Relaxed structures: amorphous Co53B31Ni16

A learned potential made each cell by melting and quenching, and DFT then relaxed it at 0 K.

A cell of the glass, with its volume free (31 B, 53 Co and 16 Ni atoms), relaxed in r2SCAN:
100
Lattice="9.6731 0 0 0 9.6731 0 0 0 9.6731" pbc="T T T"
B 4.587 2.088 0.051
B 8.182 4.494 0.133
Co 3.671 8.286 0.175
Co 6.907 0.881 0.357
B 2.981 5.34 0.41
Ni 0.989 8.322 0.422
Co 0.38 3.548 0.454
Co 2.894 0.892 0.589
Co 0.806 5.813 0.594
Ni 6.185 3.252 0.776
B 4.689 4.84 0.922
Ni 6.59 5.621 0.894
Co 3.006 3.338 1.118
B 2.455 6.957 1.154
B 1.315 2.04 1.382
Ni 8.473 7.145 1.432
B 1.211 0.201 1.689
Ni 5.44 9.166 1.702
Co 8.726 9.413 1.73
Ni 8.612 2.118 1.8
Co 4.44 6.752 1.824
B 6.423 7.385 1.813
Co 4.694 1.728 2.053
Co 8.514 4.632 2.125
B 6.963 0.863 2.379
Co 3.034 8.905 2.406
Co 2.515 5.32 2.507
B 0.515 5.449 2.603
Ni 1.184 7.352 2.639
Co 4.753 4.223 2.739
Co 0.891 3.374 2.823
B 7.269 6.092 2.78
Co 2.353 1.448 3.005
Ni 6.668 2.805 3.138
B 2.918 3.452 3.323
B 4.898 8.211 3.319
Co 7.164 8.343 3.371
Co 0.545 9.459 3.547
B 8.666 3.099 3.604
Co 8.903 6.634 3.775
Ni 5.595 6.154 3.907
Ni 5.745 0.531 3.954
Co 8.221 0.989 4.008
Co 3.328 7.102 4.021
B 0.424 1.798 4.106
B 2.167 8.679 4.315
Co 4.409 2.483 4.362
Co 7.555 4.71 4.435
Co 0.842 4.947 4.558
B 5.671 4.086 4.652
Co 3.557 0.253 4.869
Co 3.485 4.772 4.853
B 7.259 6.953 4.971
Co 2.004 2.647 5.107
Co 0.94 7.353 5.078
Co 5.508 8.174 5.236
Co 8.723 8.612 5.323
B 7.065 0.11 5.399
Ni 6.83 2.431 5.519
Co 9.194 3.049 5.551
B 4.3 6.601 5.643
Co 1.168 0.233 5.86
B 3.661 1.902 6.109
Co 8.709 6.16 6.209
Co 6.125 5.861 6.267
Co 2.851 8 6.309
B 1.172 3.855 6.436
B 7.607 4.359 6.389
Co 5.479 0.633 6.477
Co 4.984 3.569 6.523
Co 1.551 5.814 6.605
B 2.967 3.604 6.725
B 3.588 0.227 6.97
Ni 8.125 0.848 7.037
Co 7.203 8.096 7.013
B 7.891 2.853 7.187
Ni 3.78 5.545 7.153
Co 0.323 7.891 7.431
Ni 0.824 2.13 7.537
Co 4.82 7.925 7.527
Co 9.309 4.342 7.743
B 0.227 0.207 7.755
Co 3.35 2.004 8.042
Co 6.056 2.187 8.135
B 6.449 6.516 8.139
Co 6.809 4.512 8.238
Co 2.149 9.446 8.211
B 6.657 9.65 8.21
B 0.566 6.036 8.267
Co 2.045 4.262 8.5
Co 2.38 6.852 8.645
Co 4.455 3.942 8.842
Ni 8.376 6.414 8.798
Co 4.798 0.256 8.856
Co 8.498 8.936 9.009
Ni 8.228 2.571 9.075
Co 4.735 6.216 9.136
B 1.823 2.353 9.296
Co 6.383 8.006 9.511
Co 0.334 0.983 9.667

A cell of the glass, with its volume free (31 B, 53 Co and 16 Ni atoms), relaxed in r2SCAN:
100
Lattice="9.698 0 0 0 9.698 0 0 0 9.698" pbc="T T T"
B 0.149 7.297 0.06
Ni 8.114 2.941 0.708
Co 1 3.138 0.669
Co 0.228 5.31 0.653
Ni 2.673 5.004 0.914
Co 5.652 2.845 1.031
B 7.851 4.901 0.956
Co 5.945 5.81 1.004
Co 7.044 0.901 1.083
Ni 8.701 8.728 1.077
Co 3.398 7.362 1.184
Co 2.238 9.695 1.196
Co 4.748 9.65 1.311
Co 0.013 1.227 1.411
Co 3.251 2.334 1.384
B 5.463 7.682 1.669
Ni 0.967 7.421 1.876
Ni 8.322 6.471 2.3
B 1.547 1.798 2.537
Co 9.124 4.047 2.517
B 5.545 1.183 2.57
Co 6.772 4.193 2.624
Co 4.367 4.965 2.622
B 8.444 0.501 2.707
B 2.517 8.42 2.722
Co 1.877 3.862 2.814
B 0.589 5.609 2.832
Co 6.718 8.969 2.833
B 8.882 8.379 2.951
Co 3.212 0.733 3.221
Ni 4.651 2.76 3.374
Co 2.491 6.184 3.446
Co 6.047 6.508 3.415
Ni 4.377 8.185 3.367
Ni 0.866 9.583 3.365
Co 7.111 1.838 3.679
Co 9.54 2.093 3.82
B 7.796 7.569 4.088
B 8.127 3.586 4.223
Co 0.174 7.072 4.236
Co 5.154 0.608 4.504
Co 2.064 2.482 4.629
Co 7.918 5.583 4.64
Co 8.441 9.517 4.594
Co 5.884 4.321 4.737
Co 0.445 4.486 4.746
Co 2.318 8.158 4.689
Co 3.443 4.386 4.872
B 4.095 2.194 5.209
Co 4.245 6.607 5.314
Co 6.288 8.274 5.255
B 0.557 0.996 5.366
B 4.25 8.697 5.372
B 0.563 8.889 5.361
B 6.839 0.611 5.539
B 6.192 6.173 5.63
Ni 2.868 0.611 5.699
B 9.329 5.905 5.991
Co 5.995 2.423 6.075
Co 1.832 6.123 6.083
B 1.958 4.045 6.184
Ni 8.64 7.765 6.215
Co 8.167 3.719 6.275
Ni 8.461 1.411 6.395
B 1.017 7.864 6.814
Co 4.904 0.445 6.94
Co 0.809 2.564 6.872
B 0.413 4.605 6.851
B 3.32 5.032 6.858
Ni 3.069 8.204 6.918
Co 3.51 2.905 7.009
Co 5.23 4.878 6.985
Co 0.976 0.142 7.111
Co 7.479 5.831 7.168
Co 5.482 7.453 7.373
Ni 7.084 9.488 7.422
B 3.019 0.441 7.703
B 5.374 3.04 7.892
Co 0.218 6.375 7.927
B 7.452 7.656 7.906
Co 1.878 4.595 8.275
Ni 9.082 8.646 8.425
Co 6.887 1.963 8.464
Co 9.075 3.97 8.509
Co 3.537 6.396 8.467
Co 9.176 1.525 8.716
B 5.66 5.91 8.686
Ni 1.886 1.354 8.948
Co 6.786 4.295 8.894
Co 1.744 8.289 8.928
Co 4.101 8.884 8.944
B 5.83 0.37 9.019
Co 4.324 1.667 9.012
Co 4.37 4.178 9.209
B 2.711 3.108 9.258
B 1.747 6.39 9.514
Ni 8.023 6.514 9.473
B 4.969 7.215 9.639
B 0.515 0.007 9.662
Co 6.548 8.401 9.685

A cell of the glass, with its volume free (31 B, 53 Co and 16 Ni atoms), relaxed in r2SCAN:
100
Lattice="9.705 0 0 0 9.705 0 0 0 9.705" pbc="T T T"
B 6.483 6.093 0.1
Co 7.741 7.734 0.145
Co 1.037 5.777 0.246
Co 5.666 9.26 0.17
Co 7.429 2.959 0.333
Co 9.666 3.227 0.357
Co 2.44 3.629 0.529
Co 0.544 8.243 0.485
B 1.409 1.901 0.63
B 1.644 0.202 0.718
Co 8.333 5.307 0.701
B 6.229 4.449 0.812
Co 4.708 2.901 0.869
Co 3.367 8.826 1.029
B 4.636 0.954 1.136
B 3.767 6.533 1.357
B 2.111 7.186 1.434
Ni 5.59 7.271 1.594
Co 6.547 1.405 1.71
B 0.522 4.67 1.731
Co 9.44 0.867 1.803
Co 2.873 1.311 1.99
B 6.706 5.647 1.997
B 8.612 2.836 2.061
Ni 7.366 9.049 2.141
Co 2.494 5.205 2.228
B 3.169 3.281 2.422
Co 4.776 4.855 2.354
B 9.268 8.494 2.443
Co 0.936 2.879 2.571
Ni 6.872 3.663 2.667
Co 0.65 6.671 2.673
Ni 8.022 6.847 2.732
Co 1.536 8.958 2.668
Co 4.862 9.503 2.804
Co 3.391 7.413 3.123
Co 4.871 2.393 3.262
Co 8.982 4.682 3.269
B 8.577 0.117 3.67
B 2.994 0.213 3.688
B 3.61 4.033 3.949
Ni 5.888 6.292 3.868
Co 8.47 2.32 3.995
Co 6.614 0.797 4.063
B 5.431 4.284 4.223
Co 1.527 4.624 4.192
Ni 2.612 2.264 4.252
Co 0.655 0.799 4.392
Co 7.056 8.275 4.407
B 7.555 4.151 4.548
B 0.137 6.016 4.582
Ni 9.537 8.108 4.576
B 0.664 2.822 4.736
B 6.417 2.78 4.667
Co 4.586 8.232 4.879
Co 3.92 5.681 5.032
Ni 1.912 6.875 4.956
Co 4.409 0.859 5.069
Co 7.933 6.194 5.133
Ni 2.399 9.178 5.416
Co 4.472 3.204 5.702
Ni 9.216 4.193 5.715
Co 8.395 0.175 5.828
B 6.149 9.333 5.825
Co 6.41 4.687 6.041
Co 2.12 3.761 6.2
Co 6.407 1.575 6.342
Co 5.917 7.105 6.33
B 7.995 7.869 6.285
B 0.734 0.05 6.469
Co 0.023 2.019 6.602
Ni 0.137 6.371 6.603
B 1.298 7.982 6.598
Co 2.518 1.466 6.743
Co 3.363 7.321 6.897
B 4.526 1.742 7.151
Co 4.593 9.474 7.199
B 5.685 3.247 7.328
Co 4.534 5.321 7.283
B 8.033 1.134 7.646
Ni 7.703 3.145 7.688
Ni 6.952 9.046 7.693
Co 7.61 6.368 7.833
Co 9.303 8.455 7.796
Co 2.235 5.175 7.995
Co 2.047 9.059 8.147
Co 3.822 3.304 8.225
Ni 9.445 4.642 8.152
Co 1.443 2.935 8.266
B 1.203 7.138 8.255
Co 5.374 7.256 8.616
Co 0.41 0.912 8.804
Co 5.853 1.598 8.77
B 3.928 8.688 8.828
B 9.292 6.619 8.917
B 5.819 3.699 8.98
Co 3.312 1.13 9.186
Ni 2.978 7.012 9.269
Ni 7.976 0.472 9.571
Co 4.574 5.256 9.661

A cell of the glass, with its volume free (31 B, 53 Co and 16 Ni atoms), relaxed in r2SCAN:
100
Lattice="9.6917 0 0 0 9.6917 0 0 0 9.6917" pbc="T T T"
Co 1.982 0.437 0.209
Co 0.269 8.138 0.265
Co 1.731 6.172 0.516
Co 4.365 7.26 0.489
Co 6.803 0.775 0.574
B 8.166 4.235 0.855
Ni 2.393 3.119 0.995
Ni 6.183 3.493 1.027
Co 6.463 6.003 1.008
Co 4.478 1.741 1.138
Co 8.908 6.118 1.071
B 0.782 2.047 1.293
Co 4.19 4.89 1.317
Ni 7.497 8.209 1.343
B 5.548 8.893 1.262
Co 8.467 2.344 1.579
B 3.846 9.362 1.629
Co 0.114 0.166 1.754
B 2.355 4.845 2.046
Co 2.241 8.263 2.045
Co 0.377 4.105 2.143
B 3.155 6.458 2.106
Co 2.514 1.078 2.439
B 6.609 1.971 2.355
B 5.678 5.074 2.685
Co 7.618 4.436 2.75
Co 4.814 7.672 2.764
Co 9.466 7.84 2.832
Co 7.839 0.36 2.94
Co 5.3 0.499 2.942
B 9.082 5.79 3.133
Co 1.373 6.146 3.178
Co 5.29 3.088 3.381
Co 2.547 3.396 3.41
Co 7.158 6.679 3.392
B 6.561 8.593 3.368
B 1.286 9.584 3.414
Ni 0.361 1.863 3.479
B 3.81 1.813 3.746
Co 3.91 5.38 3.666
B 3.089 7.184 3.853
Co 7.688 2.479 4.087
B 1.547 8.001 4.16
Co 3.349 9.228 4.269
Co 9.296 4.466 4.615
B 8.697 0.765 4.743
Ni 8.284 8.374 4.734
Co 5.966 5.074 4.751
B 1.243 3.355 4.865
Co 6.668 0.294 5.049
Co 2.291 1.673 5.131
Co 4.808 7.205 5.108
B 6.001 3.064 5.242
Ni 2.035 5.207 5.246
Ni 0.806 9.513 5.329
Co 4.768 1.381 5.44
Co 3.927 3.562 5.477
B 7.608 3.89 5.524
Ni 0.381 7.042 5.555
Co 9.506 2.261 5.826
Co 7.855 6.019 5.919
B 4.862 9.039 5.943
Co 2.722 7.71 6.097
B 0.372 5.257 6.372
Ni 6.665 8.047 6.396
Co 7.154 2.14 6.598
B 5.842 6.222 6.586
B 3.333 2.099 6.749
Co 3.947 5.489 6.73
Co 8.56 0.209 6.765
B 8.587 7.803 6.791
Co 1.613 3.545 6.976
Co 6.212 4.283 7.043
Ni 3.41 0.092 7.083
Co 8.729 4.154 7.179
Ni 1.283 1.117 7.433
Co 1.748 6.163 7.535
Ni 5.931 0.18 7.576
B 4.211 3.546 7.597
Co 0.672 8.518 7.615
Co 4.713 7.656 7.743
B 9.577 2.501 7.889
Co 9.304 6.416 8.229
Ni 6.926 6.589 8.297
B 7.507 1.054 8.357
Ni 5.621 2.343 8.562
Ni 3.23 2.034 8.658
B 3.419 6.319 8.68
Co 7.989 8.679 8.68
Ni 2.805 4.467 8.823
Co 5.122 5.174 8.858
Co 2.52 8.137 8.894
Co 7.84 2.943 8.991
B 7.932 5.014 8.968
B 1.273 2.308 9.123
Co 9.314 0.99 9.294
Co 0.331 4.169 9.334
B 6.077 8.257 9.351
Co 4.387 9.627 9.352
B 4.336 3.408 9.677
